Relaxed surfaces of WTaAu (P4/mmm)

Miller indices refer to the conventional cell with roughly a = 3.3 Å, c = 18.6 Å. A slab's termination, or an adsorbate's site, needn't be the most stable one. Unless it was free, the lattice is the bulk crystal's, which may come from another functional.

A (001) slab (4 Au, 4 Ta and 4 W atoms), relaxed in r2SCAN with the first 6 atoms held:
12
Lattice="3.2972 0 0 0 3.2972 0 0 0 31.9126" pbc="T T F"
W 0 0 12.072
W 1.649 1.649 13.625
Ta 0 0 15.153
Au 1.649 1.649 16.694
Au 0 0 18.298
Ta 1.649 1.649 19.855
Au 1.649 1.649 7.397
Ta 0 0 9
W 1.649 1.649 10.52
W 0 0 21.379
Ta 1.649 1.649 22.9
Au 0 0 24.502
